Relaxed structures: AlAs0.25Sb0.75/Zn0.625Cd0.375Te on GaSb(110)

Each layer is strained to the substrate's lattice, and an alloy is one quasirandom cell.

A superlattice of the two layers (Al32As8Cd12Sb24Te32Zn20), relaxed in r2SCAN:
128
Lattice="8.6394 0 0 0 12.218 0 0 0 34.9968" pbc="T T T"
Sb 6.502 4.539 1.038
Al 4.212 0.011 1.137
As 2.127 4.544 1.06
Al 4.198 5.942 1.13
Al 0.111 5.986 1.105
Sb 6.493 10.873 1.105
Al 0.093 0.093 1.221
As 2.133 10.903 1.251
Al 2.062 3.121 3.102
Sb 4.254 7.743 3.109
Sb 0.055 7.754 3.11
Al 6.472 9.213 3.144
As 0.06 1.605 3.19
Sb 4.283 1.628 3.206
Al 6.601 2.994 3.192
Al 2.155 9.417 3.24
Al 0.116 0.084 5.204
Sb 2.139 4.659 5.287
Sb 6.497 4.659 5.283
Al 0.015 6.233 5.285
Al 4.301 6.202 5.264
As 2.135 10.801 5.329
Sb 6.493 10.79 5.29
Al 4.195 12.217 5.302
Sb 0.047 1.588 7.423
Sb 4.264 1.588 7.438
Al 6.479 3.081 7.427
Sb 0.053 7.76 7.447
Sb 4.261 7.758 7.429
Al 2.139 9.43 7.446
Al 2.15 3.212 7.522
Al 6.49 9.239 7.457
Al 0.117 6.114 9.542
Al 4.192 6.093 9.532
Al 0.104 0.087 9.629
As 2.138 4.639 9.562
Sb 6.491 4.645 9.573
As 2.133 10.819 9.558
Sb 6.494 10.821 9.578
Al 4.205 12.215 9.558
As 0.068 1.603 11.619
Al 2.065 3.135 11.569
Sb 0.059 7.744 11.649
Sb 4.249 7.744 11.61
Al 2.153 9.413 11.636
Sb 4.272 1.607 11.654
Al 6.595 2.987 11.667
Al 6.474 9.195 11.658
Al 0.11 0.126 13.645
Al 4.308 6.172 13.736
As 2.125 10.84 13.705
Sb 6.503 10.846 13.748
Al 4.199 0.028 13.786
Sb 2.137 4.634 13.792
Sb 6.498 4.633 13.787
Al 0.006 6.211 13.809
Al 2.124 9.333 15.708
Sb 4.298 7.821 15.8
Sb 0.012 1.512 15.92
Al 6.492 3.043 15.916
Al 2.144 3.058 15.94
Al 6.507 9.263 15.875
Sb 4.305 1.541 15.969
Sb 0.019 7.735 15.962
Zn 4.315 0.008 18.047
Zn 8.638 0.001 18.037
Zn 0.011 6.159 18.026
Cd 4.311 6.21 18.016
Te 2.16 10.669 18.053
Te 6.474 10.675 18.139
Te 2.072 4.503 18.185
Te 6.568 4.505 18.155
Te 4.322 1.506 20.205
Zn 2.116 9.142 20.24
Te 0 1.387 20.308
Zn 2.12 2.918 20.319
Zn 6.524 2.929 20.305
Te 8.638 7.591 20.251
Zn 6.522 9.144 20.296
Te 4.319 7.722 20.376
Te 2.061 10.619 22.438
Te 6.584 10.627 22.472
Cd 4.319 0.029 22.578
Te 2.155 4.231 22.601
Te 6.488 4.234 22.593
Cd 0.004 5.999 22.557
Cd 4.319 5.973 22.552
Zn 0.007 12.216 22.557
Te 0.007 1.343 24.866
Zn 2.118 2.913 24.903
Zn 6.529 2.908 24.893
Te 4.321 7.518 24.86
Cd 2.121 9.2 24.855
Cd 6.527 9.187 24.865
Te 4.321 1.47 24.983
Te 0.009 7.403 24.963
Te 2.064 4.365 27.134
Te 6.59 4.367 27.118
Zn 0.011 5.972 27.147
Cd 4.326 5.995 27.185
Te 2.165 10.711 27.215
Te 6.484 10.723 27.198
Zn 0.01 12.201 27.16
Zn 4.32 12.204 27.155
Te 0.001 7.597 29.221
Te 4.324 1.521 29.261
Zn 2.119 2.923 29.343
Zn 6.528 2.933 29.329
Zn 2.122 9.152 29.344
Zn 6.529 9.167 29.316
Te 0.004 1.39 29.398
Te 4.33 7.722 29.387
Cd 0.009 5.992 31.512
Te 6.584 10.582 31.528
Te 2.163 4.249 31.621
Te 6.477 4.255 31.597
Cd 4.312 6.007 31.589
Te 2.071 10.549 31.589
Zn 0.028 12.165 31.626
Cd 4.311 12.203 31.592
Te 0.046 1.439 33.886
Zn 6.514 2.994 33.947
Te 0.062 7.444 33.91
Te 4.27 1.53 33.954
Te 4.259 7.474 33.973
Cd 6.504 9.177 33.963
Zn 2.12 3.127 34.051
Cd 2.132 9.342 34.158
